Relaxed structures from a DFT study of an adatom of Mo on free-standing monolayer h-BN

They can include metastable forms and reference structures, such as a clean host or a free molecule. Learned potentials proposed many of the starting structures, and made any amorphous part.

A slab (B144MoN144, charge +1, net moment 5 μB), relaxed in r2SCAN+rVV10:
289
Lattice="29.9931 0 0 -14.9966 25.9748 0 0 0 16" pbc="T T F"
B 5.009 0.004 0.014
B 7.504 0.002 0.002
B 10.001 0.002 0.003
B 12.498 0.001 0.006
B 14.996 0.001 0.007
B 17.493 0.002 0.003
B 19.99 0.002 0.003
B 22.485 0.004 0.015
N 2.503 1.445 0.045
N 5.002 1.445 0.013
N 7.5 1.444 0.002
N 9.999 1.444 0.003
N 12.498 1.444 0.008
N 14.996 1.444 0.008
N 17.495 1.444 0.004
N 19.993 1.444 0.003
N 22.492 1.445 0.013
N 24.991 1.445 0.046
B 3.761 2.171 0.021
B 6.256 2.169 0.004
B 8.753 2.167 0.002
B 11.25 2.166 0.006
B 13.747 2.166 0.009
B 16.244 2.166 0.007
B 18.741 2.167 0.003
B 21.237 2.169 0.005
B 23.733 2.171 0.022
N -1.25 3.607 0.047
N 1.252 3.609 0.032
N 3.752 3.609 0.013
N 6.251 3.609 0.003
N 8.75 3.609 0.003
N 11.248 3.609 0.008
N 13.747 3.608 0.011
N 16.245 3.609 0.009
N 18.744 3.609 0.004
N 21.243 3.609 0.003
N 23.742 3.609 0.014
N 26.241 3.609 0.032
B -2.504 4.336 0.03
B 0.004 4.336 0.03
B 2.508 4.336 0.015
B 5.006 4.334 0.005
B 7.504 4.332 0.002
B 10.001 4.331 0.006
B 12.498 4.331 0.011
B 14.995 4.331 0.011
B 17.493 4.331 0.007
B 19.99 4.332 0.003
B 22.488 4.334 0.005
B 24.986 4.336 0.015
N -2.5 5.771 0.015
N 0.001 5.771 0.015
N 2.502 5.773 0.007
N 5.001 5.773 0.002
N 7.5 5.773 0.003
N 9.999 5.773 0.008
N 12.498 5.773 0.013
N 14.996 5.773 0.013
N 17.495 5.773 0.009
N 19.993 5.773 0.004
N 22.493 5.773 0.003
N 24.992 5.773 0.007
B -3.753 6.497 0.007
B -1.25 6.497 0.011
B 1.253 6.497 0.008
B 3.754 6.497 0.003
B 6.253 6.497 0.002
B 8.751 6.495 0.006
B 11.249 6.495 0.012
B 13.747 6.494 0.014
B 16.245 6.495 0.012
B 18.742 6.495 0.007
B 21.241 6.497 0.003
B 23.74 6.497 0.003
N -3.75 7.936 0.004
N -1.25 7.935 0.005
N 1.251 7.936 0.004
N 3.751 7.937 0.002
N 6.25 7.937 0.004
N 8.749 7.937 0.008
N 11.248 7.937 0.013
N 13.747 7.937 0.015
N 16.246 7.937 0.013
N 18.744 7.937 0.008
N 21.244 7.937 0.004
N 23.743 7.937 0.002
B -5.001 8.66 0.003
B -2.5 8.66 0.004
B 0.001 8.66 0.004
B 2.502 8.66 0.003
B 5.002 8.66 0.003
B 7.501 8.659 0.006
B 9.999 8.658 0.011
B 12.498 8.658 0.014
B 14.996 8.658 0.014
B 17.494 8.658 0.011
B 19.993 8.659 0.006
B 22.492 8.66 0.003
N -5 10.101 0.004
N -2.5 10.1 0.004
N 0 10.1 0.005
N 2.5 10.101 0.004
N 5 10.101 0.005
N 7.499 10.101 0.007
N 9.998 10.101 0.01
N 12.497 10.101 0.013
N 14.996 10.101 0.013
N 17.495 10.101 0.011
N 19.994 10.101 0.008
N 22.494 10.101 0.005
B -6.25 10.824 0.005
B -3.75 10.824 0.005
B -1.25 10.824 0.005
B 1.251 10.824 0.005
B 3.751 10.824 0.005
B 6.25 10.823 0.006
B 8.749 10.822 0.008
B 11.248 10.821 0.01
B 13.747 10.821 0.011
B 16.246 10.821 0.01
B 18.744 10.822 0.008
B 21.243 10.823 0.006
N -6.249 12.266 0.007
N -3.75 12.265 0.008
N -1.25 12.265 0.008
N 1.25 12.265 0.008
N 3.75 12.266 0.007
N 6.249 12.265 0.007
N 8.749 12.265 0.007
N 11.248 12.265 0.008
N 13.747 12.264 0.008
N 16.246 12.265 0.008
N 18.745 12.265 0.007
N 21.244 12.265 0.007
B -7.499 12.987 0.007
B -4.999 12.988 0.008
B -2.5 12.988 0.009
B 0 12.988 0.009
B 2.5 12.988 0.008
B 5 12.987 0.007
B 7.499 12.986 0.006
B 9.998 12.985 0.006
B 12.497 12.984 0.006
B 14.996 12.984 0.006
B 17.496 12.985 0.006
B 19.995 12.986 0.006
N -7.499 14.43 0.007
N -4.999 14.43 0.01
N -2.5 14.43 0.012
N 0 14.43 0.012
N 2.5 14.43 0.01
N 4.999 14.43 0.007
N 7.499 14.43 0.004
N 9.998 14.429 0.003
N 12.497 14.428 0.002
N 14.996 14.428 0.002
N 17.496 14.429 0.003
N 19.995 14.429 0.004
B 8.748 15.148 0.002
B 11.247 15.147 0.001
B 13.747 15.146 0.001
B 16.246 15.147 0.001
B 18.746 15.148 0.002
B -8.748 15.15 0.005
B -6.249 15.151 0.008
B -3.749 15.152 0.011
B -1.25 15.152 0.012
B 1.25 15.152 0.011
B 3.749 15.151 0.008
B 6.249 15.15 0.005
N -8.749 16.595 0.003
N -6.249 16.595 0.008
N -3.75 16.595 0.012
N -1.25 16.595 0.013
N 1.25 16.595 0.012
N 3.75 16.595 0.008
N 6.249 16.595 0.004
N 8.748 16.594 0.001
N 11.248 16.592 0.001
N 13.747 16.592 0.001
N 16.246 16.592 0.001
N 18.745 16.593 0.001
B -9.997 17.313 0.001
B -7.498 17.315 0.005
B -4.999 17.316 0.009
B -2.499 17.317 0.012
B 0 17.317 0.012
B 2.499 17.316 0.009
B 4.999 17.315 0.005
B 7.498 17.313 0.002
B 9.997 17.31 0.002
B 12.497 17.308 0.003
B 14.997 17.308 0.003
B 17.497 17.31 0.001
N -9.999 18.759 0.002
N -7.499 18.76 0.004
N -5 18.76 0.008
N -2.5 18.76 0.012
N 0 18.76 0.012
N 2.5 18.76 0.008
N 5 18.76 0.004
N 7.499 18.759 0.003
N 9.998 18.757 0.006
N 12.497 18.756 0.011
N 14.996 18.756 0.011
N 17.496 18.757 0.005
B -11.246 19.476 0.005
B -8.747 19.479 0.003
B -6.248 19.481 0.005
B -3.749 19.481 0.009
B -1.25 19.481 0.011
B 1.249 19.481 0.01
B 3.748 19.481 0.005
B 6.247 19.479 0.003
B 8.746 19.476 0.006
B 11.246 19.471 0.014
B 13.747 19.468 0.02
B 16.248 19.471 0.013
N -11.249 20.924 0.013
N -8.749 20.925 0.004
N -6.249 20.925 0.004
N -3.749 20.925 0.008
N -1.25 20.925 0.01
N 1.25 20.925 0.008
N 3.75 20.925 0.005
N 6.25 20.925 0.005
N 8.749 20.924 0.014
N 11.248 20.921 0.03
N 13.747 20.92 0.044
N 16.246 20.921 0.029
B -12.493 21.639 0.027
B -9.995 21.644 0.009
B -7.496 21.646 0.003
B -4.998 21.646 0.005
B -2.499 21.646 0.008
B 0 21.646 0.009
B 2.498 21.646 0.005
B 4.997 21.646 0.004
B 7.495 21.644 0.01
B 9.994 21.639 0.029
B 15 21.627 0.05
N -12.498 23.089 0.044
N -9.998 23.09 0.013
N -7.499 23.09 0.003
N -4.999 23.09 0.004
N -2.499 23.089 0.007
N 0 23.089 0.008
N 2.499 23.09 0.004
N 4.999 23.09 0.004
N 7.499 23.09 0.015
N 9.999 23.089 0.046
B -11.239 23.81 0.028
B -8.743 23.811 0.006
B -6.246 23.811 0.002
B -3.748 23.811 0.005
B -1.25 23.811 0.007
B 1.248 23.811 0.006
B 3.746 23.811 0.003
B 6.244 23.811 0.007
B 8.74 23.81 0.029
N -11.245 25.255 0.03
N -8.746 25.255 0.006
N -6.248 25.254 0.002
N -3.749 25.254 0.005
N -1.25 25.254 0.007
N 1.249 25.254 0.005
N 3.748 25.254 0.002
N 6.247 25.255 0.007
N 8.745 25.255 0.031
B 0.035 0.02 0.133
B 2.517 0.007 0.051
B 24.976 0.007 0.052
B 27.459 0.02 0.133
N 0.003 1.446 0.094
N 27.491 1.446 0.095
B -1.25 2.178 0.076
B 1.265 2.177 0.052
B 26.229 2.177 0.052
B 12.494 21.627 0.051
N 12.496 23.085 0.093
N 14.998 23.085 0.093
B -13.735 23.803 0.074
B 11.235 23.803 0.075
B 13.747 23.77 0.132
N -13.743 25.254 0.093
N 11.243 25.254 0.094
N 13.747 25.253 0.29
Mo 13.747 25.254 2.485

A slab (B81MoN81, net moment 6 μB), relaxed in r2SCAN+rVV10:
163
Lattice="22.4948 0 0 -11.2474 19.4811 0 0 0 16" pbc="T T F"
B 0 0.005 6.496
B 2.508 0.005 6.495
B 5.005 0.003 6.511
B 7.503 0.003 6.53
B 10.002 0.003 6.541
B 12.501 0.003 6.545
B 15 0.003 6.542
B 17.499 0.003 6.532
B 19.998 0.003 6.514
N 0.004 1.446 6.499
N 2.504 1.447 6.497
N 5.003 1.446 6.516
N 7.503 1.446 6.532
N 10.002 1.446 6.542
N 12.501 1.446 6.546
N 15.001 1.446 6.543
N 17.5 1.446 6.534
N 19.999 1.446 6.518
B -1.247 2.168 6.513
B 1.254 2.169 6.503
B 3.755 2.168 6.511
B 6.254 2.167 6.527
B 8.753 2.167 6.539
B 11.252 2.167 6.546
B 13.751 2.167 6.546
B 16.25 2.167 6.54
B 18.749 2.167 6.529
N -1.246 3.61 6.522
N 1.254 3.61 6.515
N 3.754 3.61 6.52
N 6.253 3.61 6.532
N 8.752 3.61 6.541
N 11.252 3.61 6.547
N 13.751 3.61 6.547
N 16.25 3.61 6.543
N 18.75 3.61 6.533
B -2.496 4.332 6.531
B 0.004 4.332 6.523
B 2.504 4.332 6.522
B 5.004 4.332 6.53
B 7.503 4.332 6.539
B 10.002 4.332 6.546
B 12.501 4.332 6.548
B 15.001 4.332 6.546
B 17.5 4.332 6.54
N -2.495 5.775 6.537
N 0.004 5.775 6.531
N 2.504 5.775 6.531
N 5.003 5.775 6.536
N 7.503 5.775 6.542
N 10.002 5.775 6.547
N 12.501 5.775 6.549
N 15.001 5.775 6.548
N 17.5 5.775 6.543
B -3.745 6.496 6.542
B -1.246 6.496 6.537
B 1.254 6.496 6.534
B 3.753 6.496 6.536
B 6.253 6.496 6.541
B 8.752 6.496 6.546
B 11.252 6.496 6.548
B 13.751 6.496 6.549
B 16.25 6.496 6.546
N -3.745 7.939 6.544
N -1.246 7.939 6.542
N 1.254 7.939 6.54
N 3.753 7.939 6.541
N 6.253 7.939 6.544
N 8.752 7.939 6.546
N 11.252 7.939 6.548
N 13.751 7.939 6.548
N 16.25 7.939 6.546
B -4.995 8.661 6.545
B -2.495 8.661 6.544
B 0.004 8.661 6.543
B 2.504 8.661 6.543
B 5.003 8.661 6.544
B 7.503 8.661 6.545
B 10.002 8.661 6.546
B 12.501 8.661 6.547
B 15.001 8.661 6.546
N -4.995 10.104 6.544
N -2.495 10.104 6.545
N 0.004 10.104 6.545
N 2.504 10.104 6.546
N 5.003 10.104 6.545
N 7.502 10.104 6.545
N 10.002 10.104 6.544
N 12.501 10.104 6.543
N 15.001 10.104 6.543
B -6.244 10.825 6.542
B -3.745 10.825 6.544
B -1.246 10.825 6.546
B 1.254 10.825 6.546
B 3.753 10.825 6.546
B 6.253 10.825 6.545
B 8.752 10.825 6.543
B 11.252 10.825 6.541
B 13.751 10.825 6.541
N -6.244 12.268 6.537
N -3.745 12.268 6.542
N -1.246 12.268 6.546
N 1.254 12.268 6.547
N 3.753 12.268 6.546
N 6.253 12.268 6.543
N 8.752 12.268 6.538
N 11.252 12.268 6.534
N 13.751 12.268 6.534
B -7.494 12.989 6.532
B -4.995 12.99 6.537
B -2.495 12.99 6.543
B 0.004 12.99 6.546
B 2.504 12.99 6.547
B 5.003 12.99 6.544
B 7.502 12.99 6.538
B 10.002 12.989 6.532
B 12.501 12.989 6.529
N -7.494 14.432 6.522
N -4.995 14.433 6.532
N -2.495 14.433 6.541
N 0.004 14.433 6.546
N 2.504 14.433 6.546
N 5.003 14.433 6.542
N 7.502 14.433 6.534
N 10.002 14.432 6.524
N 12.501 14.432 6.519
B -8.743 15.152 6.514
B -6.244 15.154 6.523
B -3.745 15.154 6.535
B -1.245 15.154 6.543
B 1.254 15.154 6.546
B 3.753 15.154 6.544
B 6.253 15.154 6.536
B 8.752 15.154 6.525
B 11.251 15.153 6.515
N -8.743 16.597 6.499
N -6.244 16.597 6.515
N -3.745 16.597 6.531
N -1.246 16.597 6.542
N 1.254 16.597 6.545
N 3.753 16.597 6.543
N 6.253 16.597 6.533
N 8.752 16.597 6.518
N 11.251 16.597 6.5
B -9.994 17.314 6.497
B -7.493 17.318 6.504
B -4.994 17.319 6.523
B -2.495 17.319 6.537
B 0.004 17.319 6.544
B 2.504 17.319 6.544
B 5.003 17.319 6.538
B 7.502 17.319 6.525
B 10.001 17.318 6.506
N -9.994 18.762 6.489
N -7.493 18.762 6.497
N -4.994 18.762 6.521
N -2.495 18.762 6.536
N 0.004 18.762 6.544
N 2.504 18.762 6.545
N 5.003 18.762 6.538
N 7.502 18.762 6.523
N 10.001 18.762 6.5
Mo -9.921 18.793 9.511

A slab (B81MoN81, net moment 6 μB), relaxed in rev-vdW-DF2:
163
Lattice="22.5838 0 0 -11.2919 19.5581 0 0 0 16" pbc="T T F"
B 2.514 0.002 6.496
B 5.02 0.001 6.511
B 7.529 0 6.526
B 10.037 0 6.535
B 12.547 0 6.539
B 15.056 0 6.537
B 17.564 0 6.528
B 20.073 0.001 6.511
B 22.579 0.002 6.496
N 0 1.45 6.497
N 2.51 1.45 6.497
N 5.019 1.449 6.514
N 7.528 1.449 6.527
N 10.037 1.449 6.536
N 12.547 1.449 6.54
N 15.056 1.449 6.538
N 17.565 1.449 6.53
N 20.074 1.449 6.515
B -1.256 2.175 6.51
B 1.255 2.175 6.502
B 3.765 2.175 6.51
B 6.274 2.174 6.523
B 8.783 2.173 6.533
B 11.292 2.173 6.539
B 13.801 2.173 6.54
B 16.31 2.173 6.536
B 18.819 2.174 6.525
N -1.255 3.622 6.518
N 1.255 3.622 6.512
N 3.764 3.622 6.517
N 6.274 3.622 6.527
N 8.783 3.622 6.535
N 11.292 3.622 6.54
N 13.801 3.622 6.541
N 16.31 3.622 6.538
N 18.82 3.622 6.529
B -2.51 4.347 6.527
B 0 4.347 6.519
B 2.51 4.347 6.518
B 5.019 4.347 6.525
B 7.528 4.346 6.533
B 10.037 4.346 6.539
B 12.547 4.346 6.542
B 15.056 4.346 6.541
B 17.565 4.346 6.535
N -2.509 5.795 6.532
N 0 5.795 6.526
N 2.509 5.795 6.526
N 5.019 5.795 6.53
N 7.528 5.795 6.536
N 10.037 5.795 6.54
N 12.547 5.795 6.542
N 15.056 5.795 6.542
N 17.565 5.795 6.538
B -3.764 6.52 6.536
B -1.255 6.52 6.532
B 1.255 6.519 6.529
B 3.764 6.52 6.531
B 6.274 6.519 6.535
B 8.783 6.519 6.539
B 11.292 6.519 6.542
B 13.801 6.519 6.542
B 16.31 6.519 6.541
N -3.764 7.968 6.538
N -1.255 7.968 6.536
N 1.255 7.968 6.534
N 3.764 7.968 6.535
N 6.273 7.968 6.538
N 8.783 7.968 6.54
N 11.292 7.968 6.541
N 13.801 7.968 6.542
N 16.31 7.968 6.541
B -5.019 8.693 6.54
B -2.509 8.693 6.538
B 0 8.693 6.536
B 2.509 8.693 6.536
B 5.019 8.693 6.538
B 7.528 8.693 6.539
B 10.037 8.692 6.54
B 12.547 8.692 6.541
B 15.056 8.692 6.541
N -5.019 10.141 6.539
N -2.509 10.141 6.539
N 0 10.141 6.539
N 2.509 10.141 6.539
N 5.019 10.141 6.539
N 7.528 10.141 6.539
N 10.037 10.141 6.538
N 12.547 10.141 6.538
N 15.056 10.141 6.538
B -6.273 10.865 6.537
B -3.764 10.866 6.538
B -1.255 10.866 6.539
B 1.255 10.866 6.54
B 3.764 10.866 6.54
B 6.273 10.866 6.539
B 8.783 10.865 6.537
B 11.292 10.865 6.536
B 13.801 10.865 6.536
N -6.273 12.314 6.533
N -3.764 12.314 6.537
N -1.255 12.314 6.539
N 1.255 12.314 6.54
N 3.764 12.314 6.54
N 6.273 12.314 6.538
N 8.782 12.314 6.534
N 11.292 12.314 6.531
N 13.801 12.314 6.531
B -7.528 13.038 6.529
B -5.019 13.039 6.533
B -2.509 13.039 6.537
B 0 13.039 6.54
B 2.509 13.039 6.54
B 5.019 13.039 6.538
B 7.528 13.039 6.534
B 10.037 13.038 6.529
B 12.547 13.038 6.527
N -7.528 14.487 6.521
N -5.019 14.487 6.529
N -2.509 14.488 6.535
N 0 14.488 6.539
N 2.509 14.488 6.54
N 5.019 14.488 6.537
N 7.528 14.487 6.53
N 10.037 14.487 6.521
N 12.547 14.487 6.518
B -8.782 15.21 6.514
B -6.273 15.211 6.522
B -3.764 15.212 6.531
B -1.255 15.212 6.537
B 1.255 15.212 6.54
B 3.764 15.212 6.538
B 6.273 15.212 6.532
B 8.782 15.211 6.522
B 11.291 15.21 6.513
N -8.782 16.66 6.501
N -6.273 16.661 6.515
N -3.764 16.661 6.528
N -1.255 16.661 6.536
N 1.255 16.661 6.539
N 3.764 16.661 6.537
N 6.273 16.661 6.529
N 8.782 16.661 6.515
N 11.291 16.66 6.5
B -7.527 17.384 6.505
B -5.018 17.385 6.521
B -2.509 17.385 6.532
B 0 17.385 6.538
B 2.509 17.385 6.539
B 5.018 17.385 6.534
B 7.527 17.385 6.522
B 10.036 17.384 6.505
B 12.546 17.38 6.497
N -10.037 18.834 6.49
N -7.527 18.834 6.499
N -5.018 18.834 6.519
N -2.509 18.834 6.531
N 0 18.834 6.538
N 2.509 18.834 6.539
N 5.018 18.834 6.533
N 7.527 18.834 6.52
N 10.036 18.834 6.498
Mo -10.039 18.945 9.51

A slab (B144MoN144, net moment 6 μB), relaxed in r2SCAN+rVV10:
289
Lattice="29.9931 0 0 -14.9966 25.9748 0 0 0 16" pbc="T T F"
B 2.504 0.002 6.496
B 5.001 0.001 6.511
B 7.499 0 6.526
B 9.998 0 6.536
B 12.497 0 6.539
B 14.997 0 6.539
B 17.496 0 6.539
B 19.995 0 6.539
B 22.495 0 6.537
B 24.994 0 6.528
B 27.492 0.001 6.511
B 29.989 0.002 6.496
N -0.001 1.444 6.497
N 2.5 1.444 6.497
N 4.999 1.443 6.514
N 7.498 1.443 6.527
N 9.998 1.443 6.536
N 12.497 1.443 6.539
N 14.997 1.443 6.539
N 17.496 1.443 6.539
N 19.995 1.443 6.539
N 22.495 1.443 6.538
N 24.994 1.443 6.53
N 27.493 1.443 6.515
B -1.251 2.166 6.51
B 1.25 2.166 6.502
B 3.751 2.166 6.51
B 6.249 2.165 6.523
B 8.748 2.165 6.533
B 11.248 2.165 6.539
B 13.747 2.165 6.539
B 16.246 2.165 6.539
B 18.746 2.165 6.539
B 21.245 2.165 6.54
B 23.744 2.165 6.536
B 26.243 2.165 6.525
N -1.25 3.608 6.518
N 1.25 3.608 6.512
N 3.749 3.608 6.517
N 6.249 3.608 6.527
N 8.748 3.608 6.535
N 11.247 3.608 6.54
N 13.747 3.608 6.539
N 16.246 3.608 6.539
N 18.746 3.608 6.539
N 21.245 3.608 6.54
N 23.744 3.608 6.538
N 26.244 3.608 6.529
B -2.5 4.33 6.527
B 0 4.33 6.519
B 2.5 4.33 6.518
B 4.999 4.33 6.525
B 7.499 4.329 6.533
B 9.998 4.329 6.539
B 12.497 4.329 6.539
B 14.997 4.329 6.539
B 17.496 4.329 6.539
B 19.995 4.329 6.54
B 22.495 4.329 6.54
B 24.994 4.329 6.535
N -2.5 5.772 6.532
N 0 5.772 6.526
N 2.499 5.772 6.526
N 4.999 5.772 6.53
N 7.498 5.772 6.536
N 9.998 5.772 6.54
N 12.497 5.772 6.539
N 14.997 5.772 6.539
N 17.496 5.772 6.539
N 19.995 5.772 6.539
N 22.495 5.772 6.54
N 24.994 5.772 6.538
B -3.749 6.494 6.537
B -1.25 6.494 6.532
B 1.25 6.494 6.529
B 3.749 6.494 6.531
B 6.249 6.494 6.535
B 8.748 6.494 6.539
B 11.247 6.494 6.54
B 13.747 6.494 6.539
B 16.246 6.494 6.539
B 18.746 6.494 6.539
B 21.245 6.494 6.54
B 23.745 6.494 6.54
N -3.749 7.937 6.538
N -1.25 7.937 6.536
N 1.25 7.937 6.534
N 3.749 7.937 6.536
N 6.249 7.937 6.538
N 8.748 7.937 6.539
N 11.247 7.937 6.539
N 13.747 7.937 6.539
N 16.246 7.937 6.539
N 18.746 7.937 6.539
N 21.245 7.937 6.539
N 23.745 7.937 6.54
B -4.999 8.658 6.539
B -2.499 8.658 6.538
B 0 8.658 6.537
B 2.499 8.658 6.537
B 4.999 8.658 6.538
B 7.498 8.658 6.539
B 9.998 8.658 6.539
B 12.497 8.658 6.539
B 14.997 8.658 6.539
B 17.496 8.658 6.539
B 19.995 8.658 6.539
B 22.495 8.658 6.539
N -4.999 10.101 6.539
N -2.499 10.101 6.539
N 0 10.101 6.539
N 2.499 10.101 6.539
N 4.999 10.101 6.539
N 7.498 10.101 6.539
N 9.998 10.101 6.539
N 12.497 10.101 6.539
N 14.997 10.101 6.539
N 17.496 10.101 6.539
N 19.995 10.101 6.539
N 22.495 10.101 6.539
B -6.249 10.823 6.539
B -3.749 10.823 6.539
B -1.25 10.823 6.539
B 1.25 10.823 6.539
B 3.749 10.823 6.539
B 6.249 10.823 6.539
B 8.748 10.823 6.539
B 11.247 10.823 6.539
B 13.747 10.823 6.539
B 16.246 10.823 6.539
B 18.746 10.823 6.539
B 21.245 10.823 6.539
N -6.249 12.266 6.539
N -3.749 12.266 6.539
N -1.25 12.266 6.539
N 1.25 12.266 6.539
N 3.749 12.266 6.539
N 6.249 12.266 6.539
N 8.748 12.266 6.539
N 11.247 12.266 6.539
N 13.747 12.266 6.539
N 16.246 12.266 6.539
N 18.746 12.266 6.539
N 21.245 12.266 6.539
B -7.498 12.987 6.539
B -4.999 12.987 6.539
B -2.499 12.987 6.539
B 0 12.987 6.539
B 2.499 12.987 6.539
B 4.999 12.987 6.539
B 7.498 12.987 6.539
B 9.998 12.987 6.539
B 12.497 12.987 6.539
B 14.997 12.987 6.539
B 17.496 12.987 6.539
B 19.995 12.987 6.539
N -7.498 14.43 6.539
N -4.999 14.43 6.539
N -2.499 14.43 6.539
N 0 14.43 6.539
N 2.499 14.43 6.539
N 4.999 14.43 6.539
N 7.498 14.43 6.539
N 9.998 14.43 6.539
N 12.497 14.43 6.539
N 14.997 14.43 6.54
N 17.496 14.43 6.54
N 19.995 14.43 6.539
B -8.748 15.152 6.539
B -6.249 15.152 6.539
B -3.749 15.152 6.539
B -1.25 15.152 6.539
B 1.25 15.152 6.539
B 3.749 15.152 6.539
B 6.249 15.152 6.539
B 8.748 15.152 6.539
B 11.247 15.152 6.539
B 13.747 15.152 6.54
B 16.246 15.152 6.54
B 18.746 15.152 6.54
N -8.748 16.595 6.539
N -6.249 16.595 6.539
N -3.749 16.595 6.539
N -1.25 16.595 6.539
N 1.25 16.595 6.539
N 3.749 16.595 6.539
N 6.249 16.595 6.539
N 8.748 16.595 6.539
N 11.247 16.595 6.539
N 13.747 16.595 6.538
N 16.246 16.595 6.538
N 18.746 16.595 6.539
B -9.998 17.316 6.538
B -7.498 17.316 6.538
B -4.999 17.317 6.539
B -2.499 17.317 6.539
B 0 17.317 6.539
B 2.499 17.317 6.539
B 4.999 17.317 6.539
B 7.498 17.317 6.539
B 9.998 17.316 6.539
B 12.497 17.316 6.538
B 14.997 17.316 6.536
B 17.496 17.316 6.536
N -9.998 18.759 6.533
N -7.498 18.76 6.537
N -4.999 18.76 6.539
N -2.499 18.76 6.539
N 0 18.76 6.539
N 2.499 18.76 6.539
N 4.999 18.76 6.539
N 7.498 18.76 6.539
N 9.998 18.759 6.538
N 12.497 18.759 6.534
N 14.997 18.759 6.531
N 17.496 18.759 6.531
B -11.247 19.48 6.529
B -8.748 19.481 6.533
B -6.249 19.481 6.538
B -3.749 19.481 6.539
B -1.25 19.481 6.539
B 1.25 19.481 6.539
B 3.749 19.481 6.539
B 6.249 19.481 6.539
B 8.748 19.481 6.538
B 11.247 19.481 6.534
B 13.747 19.48 6.529
B 16.246 19.48 6.527
N -11.247 20.924 6.521
N -8.748 20.924 6.529
N -6.249 20.924 6.535
N -3.749 20.924 6.539
N -1.25 20.924 6.539
N 1.25 20.924 6.539
N 3.749 20.924 6.539
N 6.249 20.924 6.539
N 8.748 20.924 6.537
N 11.247 20.924 6.53
N 13.747 20.924 6.521
N 16.246 20.924 6.518
B -12.497 21.644 6.514
B -9.997 21.645 6.522
B -7.498 21.646 6.531
B -4.999 21.646 6.537
B -2.499 21.646 6.539
B 0 21.646 6.539
B 2.499 21.646 6.539
B 4.999 21.646 6.539
B 7.498 21.646 6.538
B 9.998 21.646 6.532
B 12.497 21.645 6.522
B 14.996 21.644 6.513
N -12.497 23.088 6.501
N -9.998 23.089 6.515
N -7.498 23.089 6.528
N -4.999 23.089 6.536
N -2.499 23.089 6.539
N 0 23.089 6.539
N 2.499 23.089 6.539
N 4.999 23.089 6.539
N 7.498 23.089 6.538
N 9.998 23.089 6.529
N 12.497 23.089 6.515
N 14.996 23.088 6.5
B -13.747 23.805 6.497
B -11.246 23.809 6.505
B -8.748 23.81 6.521
B -6.248 23.81 6.532
B -3.749 23.81 6.538
B -1.25 23.81 6.539
B 1.25 23.81 6.539
B 3.749 23.81 6.539
B 6.249 23.81 6.539
B 8.748 23.81 6.534
B 11.247 23.81 6.522
B 13.746 23.809 6.505
N -13.747 25.253 6.49
N -11.246 25.253 6.499
N -8.748 25.253 6.519
N -6.248 25.253 6.531
N -3.749 25.253 6.538
N -1.25 25.253 6.539
N 1.25 25.253 6.539
N 3.749 25.253 6.539
N 6.249 25.253 6.539
N 8.748 25.253 6.533
N 11.247 25.253 6.52
N 13.746 25.253 6.498
Mo -13.749 25.364 9.51
